Relaxed surfaces of Cs4IrO4 (C2/m)

Miller indices refer to the conventional cell with roughly a = 10.4 Å, b = 6.7 Å, c = 6.7 Å, beta = 108.7°. A slab's termination, or an adsorbate's site, needn't be the most stable one. Unless it was free, the lattice is the bulk crystal's, which may come from another functional.

A (010) slab (32 Cs, 8 Ir and 32 O atoms), relaxed in r2SCAN+rVV10:
72
Lattice="10.3008 0 0 -4.0632 12.5233 0 0 0 29.1142" pbc="T T F"
O 0.884 1.042 8.415
O 7.386 5.22 8.415
O -1.148 7.303 8.415
O 5.354 11.482 8.415
Cs 7.534 2.648 9.325
Cs 0.736 3.614 9.325
Cs 5.502 8.909 9.325
Cs -1.296 9.876 9.325
Ir 0 0 9.691
Cs 3.441 1.025 9.667
Cs 4.828 5.237 9.667
Ir -2.032 6.262 9.691
Cs 1.41 7.286 9.667
Cs 2.796 11.499 9.667
O 0.809 1.139 11.067
O 7.46 5.123 11.067
O -1.223 7.401 11.067
O 5.429 11.384 11.067
O 5.898 1.143 11.387
O 2.371 5.119 11.387
O 3.866 7.404 11.387
O 0.34 11.381 11.387
Ir 5.15 0 12.756
Ir 3.119 6.262 12.756
Cs 8.806 1.056 12.926
Cs 2.355 2.563 12.929
Cs 5.915 3.699 12.929
Cs -0.537 5.205 12.926
Cs 6.774 7.318 12.926
Cs 0.323 8.825 12.929
Cs 3.883 9.96 12.929
Cs -2.568 11.467 12.926
O 5.923 1.094 14.111
O 2.346 5.167 14.111
O 3.892 7.356 14.111
O 0.314 11.429 14.111
O 0.773 1.094 15.003
O 7.496 5.167 15.003
O -1.259 7.356 15.003
O 5.465 11.429 15.003
Cs 3.656 1.056 16.189
Cs 7.505 2.563 16.186
Cs 0.764 3.699 16.186
Cs 4.614 5.205 16.189
Cs 1.624 7.318 16.189
Cs 5.473 8.825 16.186
Cs -1.267 9.96 16.186
Cs 2.582 11.467 16.189
Ir 0 0 16.358
Ir -2.032 6.262 16.358
O 0.747 1.143 17.727
O 7.522 5.119 17.727
O -1.284 7.404 17.727
O 5.49 11.381 17.727
O 5.959 1.139 18.048
O 2.31 5.123 18.048
O 3.928 7.401 18.048
O 0.278 11.384 18.048
Ir 5.15 0 19.423
Cs 8.592 1.025 19.447
Cs -0.322 5.237 19.447
Ir 3.119 6.262 19.423
Cs 6.56 7.286 19.447
Cs -2.354 11.499 19.447
Cs 2.383 2.648 19.789
Cs 5.886 3.614 19.789
Cs 0.352 8.909 19.789
Cs 3.854 9.876 19.789
O 6.034 1.042 20.699
O 2.235 5.22 20.699
O 4.003 7.303 20.699
O 0.204 11.482 20.699

A (010) slab (48 Cs, 12 Ir and 48 O atoms), relaxed in r2SCAN+rVV10 with the first 36 atoms held:
108
Lattice="10.3008 0 0 -4.0632 12.5233 0 0 0 35.7983" pbc="T T F"
O 0.749 1.131 14.874
O 7.52 5.131 14.874
O -1.282 7.392 14.874
O 5.488 11.393 14.874
Ir 0 0 16.228
Cs 3.632 1.029 16.228
Cs 7.52 2.548 16.228
Cs 0.749 3.714 16.228
Cs 4.637 5.232 16.228
Ir -2.032 6.262 16.228
Cs 1.601 7.291 16.228
Cs 5.489 8.809 16.228
Cs -1.282 9.976 16.228
Cs 2.605 11.494 16.228
O 0.749 1.131 17.582
O 7.52 5.131 17.582
O -1.282 7.392 17.582
O 5.488 11.393 17.582
O 5.9 1.131 18.216
O 2.37 5.131 18.216
O 3.868 7.392 18.216
O 0.338 11.393 18.216
Ir 5.15 0 19.57
Cs 8.783 1.029 19.57
Cs 2.37 2.548 19.57
Cs 5.899 3.714 19.57
Cs -0.513 5.232 19.57
Ir 3.119 6.262 19.57
Cs 6.751 7.291 19.57
Cs 0.338 8.809 19.57
Cs 3.868 9.976 19.57
Cs -2.545 11.494 19.57
O 5.9 1.131 20.924
O 2.37 5.131 20.924
O 3.868 7.392 20.924
O 0.338 11.393 20.924
O 0.905 1.027 8.385
O 7.37 5.23 8.392
O -1.133 7.294 8.392
O 5.333 11.496 8.385
Cs 7.523 2.67 9.324
Cs 0.753 3.591 9.304
Cs 5.484 8.932 9.304
Cs -1.285 9.853 9.324
Ir 0 0 9.658
Cs 3.448 1.001 9.688
Cs 4.824 5.262 9.689
Ir -2.032 6.262 9.665
Cs 1.413 7.262 9.689
Cs 2.79 11.523 9.688
O 0.816 1.135 11.032
O 7.453 5.127 11.04
O -1.215 7.397 11.04
O 5.422 11.388 11.032
O 5.888 1.142 11.443
O 2.382 5.119 11.441
O 3.856 7.404 11.441
O 0.35 11.381 11.443
Ir 5.15 0 12.814
Ir 3.119 6.262 12.812
Cs 8.799 1.072 12.882
Cs 2.361 2.558 12.927
Cs 5.903 3.703 12.93
Cs -0.53 5.191 12.886
Cs 6.767 7.332 12.886
Cs 0.335 8.82 12.93
Cs 3.876 9.965 12.927
Cs -2.561 11.451 12.882
O 5.907 1.106 14.176
O 2.364 5.154 14.174
O 3.873 7.369 14.174
O 0.331 11.417 14.176
O 0.754 1.107 21.624
O 7.513 5.155 21.622
O -1.275 7.368 21.622
O 5.483 11.416 21.624
Cs 3.648 1.07 22.913
Cs 7.517 2.558 22.868
Cs 0.757 3.703 22.871
Cs 4.621 5.19 22.916
Cs 1.617 7.334 22.916
Cs 5.48 8.82 22.871
Cs -1.279 9.965 22.868
Cs 2.589 11.453 22.913
Ir 0 0 22.987
Ir -2.032 6.262 22.984
O 0.737 1.142 24.358
O 7.532 5.119 24.355
O -1.294 7.404 24.355
O 5.501 11.381 24.358
O 5.967 1.135 24.758
O 2.303 5.126 24.766
O 3.935 7.397 24.766
O 0.271 11.388 24.758
Ir 5.15 0 26.133
Cs 8.595 1 26.109
Cs -0.329 5.261 26.11
Ir 3.119 6.262 26.141
Cs 6.566 7.262 26.11
Cs -2.358 11.523 26.109
Cs 2.365 2.671 26.494
Cs 5.897 3.592 26.474
Cs 0.341 8.932 26.474
Cs 3.872 9.853 26.494
O 6.049 1.032 27.406
O 2.214 5.235 27.413
O 4.023 7.289 27.413
O 0.188 11.491 27.406
